Relaxed surfaces of Rb2O (Fm-3m)

Miller indices refer to the conventional cell with roughly a = 6.8 Å. A slab's termination, or an adsorbate's site, needn't be the most stable one. Unless it was free, the lattice is the bulk crystal's, which may come from another functional.

A (111) slab (4 O and 8 Rb atoms), relaxed in r2SCAN:
12
Lattice="4.7711 0 0 -2.3856 4.1319 0 0 0 29.5347" pbc="T T F"
Rb 2.386 1.377 7.851
O 0 0 8.941
Rb 0 2.755 9.887
Rb 0 0 11.845
O 0 2.755 12.819
Rb 2.386 1.377 13.794
Rb 0 2.755 15.741
O 2.386 1.377 16.715
Rb 0 0 17.69
Rb 2.386 1.377 19.647
O 0 0 20.594
Rb 0 2.755 21.684

A (331) slab (10 O and 20 Rb atoms), relaxed in r2SCAN:
30
Lattice="4.7711 0 0 2.3856 10.3984 0 0 0 30.6056" pbc="T T F"
Rb 2.386 1.999 7.936
Rb 4.771 9.126 8.498
O 4.771 0.304 8.579
Rb 4.771 5.429 9.359
O 2.386 3.917 9.971
Rb 4.771 2.263 10.426
Rb 2.386 9.32 10.959
O 4.771 7.661 11.143
Rb 2.386 6.089 11.728
Rb 2.386 2.805 12.68
O 4.771 1.103 13.05
Rb 4.771 9.858 13.285
Rb 4.771 6.559 14.109
O 2.386 4.977 14.596
Rb 4.771 3.305 14.977
Rb 2.386 10.377 15.629
O 4.771 8.705 16.01
Rb 2.386 7.123 16.496
Rb 2.386 3.825 17.321
O 4.771 2.18 17.555
Rb 2.386 0.478 17.926
Rb 4.771 7.594 18.878
O 2.386 6.021 19.463
Rb 4.771 4.362 19.646
Rb 4.771 1.021 20.18
O 4.771 9.765 20.634
Rb 2.386 8.253 21.247
O 4.771 2.98 22.026
Rb 2.386 4.556 22.108
Rb 2.386 1.285 22.67

A (110) slab (14 O and 28 Rb atoms), relaxed in r2SCAN with the first 24 atoms held:
42
Lattice="4.7711 0 0 0 13.4948 0 0 0 32.599" pbc="T T F"
O 0 0 12.721
Rb 2.386 1.687 12.721
Rb 2.386 5.061 12.721
O 0 6.747 12.721
Rb 2.386 8.434 12.721
Rb 2.386 11.808 12.721
Rb 0 1.687 15.107
O 2.386 3.374 15.107
Rb 0 5.061 15.107
Rb 0 8.434 15.107
O 2.386 10.121 15.107
Rb 0 11.808 15.107
O 0 0 17.492
Rb 2.386 1.687 17.492
Rb 2.386 5.061 17.492
O 0 6.747 17.492
Rb 2.386 8.434 17.492
Rb 2.386 11.808 17.492
Rb 0 1.687 19.878
O 2.386 3.374 19.878
Rb 0 5.061 19.878
Rb 0 8.434 19.878
O 2.386 10.121 19.878
Rb 0 11.808 19.878
Rb 2.386 1.695 7.946
Rb 2.386 11.799 7.946
O 0 -0.001 8.272
Rb 0 4.924 10.228
Rb 0 8.57 10.229
Rb 0 1.657 10.411
O 2.386 3.371 10.38
O 2.386 10.123 10.382
Rb 0 11.837 10.411
O 0 0.002 22.219
Rb 2.386 1.717 22.188
Rb 2.386 5.031 22.188
O 0 6.746 22.217
Rb 2.386 8.298 22.37
Rb 2.386 11.945 22.371
O 2.386 3.374 24.327
Rb 0 1.678 24.653
Rb 0 5.069 24.653

A (211) slab (20 O and 40 Rb atoms), relaxed in r2SCAN:
60
Lattice="9.5423 0 0 4.7711 11.6868 0 0 0 29.6731" pbc="T T F"
Rb 11.928 9.677 7.785
Rb 7.157 3.25 7.887
O 7.157 0.503 8.407
Rb 4.977 6.776 9.108
Rb 9.337 6.776 9.108
Rb 4.75 1.331 9.236
Rb 9.564 1.331 9.236
O 4.98 4.052 9.543
O 9.333 4.052 9.543
Rb 2.386 4.851 10.128
O 11.928 7.962 10.084
Rb 7.157 10.577 10.627
O 7.157 7.819 10.754
Rb 11.928 10.964 10.812
Rb 7.157 4.89 10.931
Rb 4.648 8.714 11.889
Rb 9.665 8.714 11.889
O 4.884 11.666 11.954
O 9.43 11.666 11.954
Rb 4.697 3.051 12.177
Rb 9.616 3.051 12.177
Rb 2.386 0.955 13.329
Rb 7.157 1.105 13.524
Rb 11.928 6.675 13.458
Rb 7.157 6.9 13.473
O 2.386 3.912 13.592
O 7.157 3.935 13.649
Rb 4.821 10.666 14.676
Rb 9.493 10.666 14.676
O 4.697 7.791 14.837
O 9.617 7.791 14.837
Rb 4.821 4.916 14.997
Rb 9.493 4.916 14.997
O 7.157 11.648 16.024
Rb 2.386 2.79 16.149
O 11.928 11.671 16.082
Rb 7.157 8.683 16.2
Rb 11.928 8.907 16.215
Rb 7.157 2.941 16.344
Rb 4.845 0.845 17.496
Rb 9.468 0.845 17.496
O 4.884 3.917 17.719
O 9.43 3.917 17.719
Rb 4.648 6.869 17.784
Rb 9.665 6.869 17.784
Rb 7.157 10.692 18.742
Rb 2.386 4.618 18.861
O 7.157 7.763 18.919
Rb 7.157 5.006 19.047
Rb 11.928 10.731 19.545
O 11.928 7.621 19.589
O 4.98 11.531 20.13
O 9.333 11.531 20.13
Rb 4.793 2.565 20.437
Rb 9.521 2.565 20.437
Rb 4.977 8.807 20.565
Rb 9.337 8.807 20.565
O 2.386 3.393 21.267
Rb 2.386 0.645 21.786
Rb 11.928 5.905 21.888
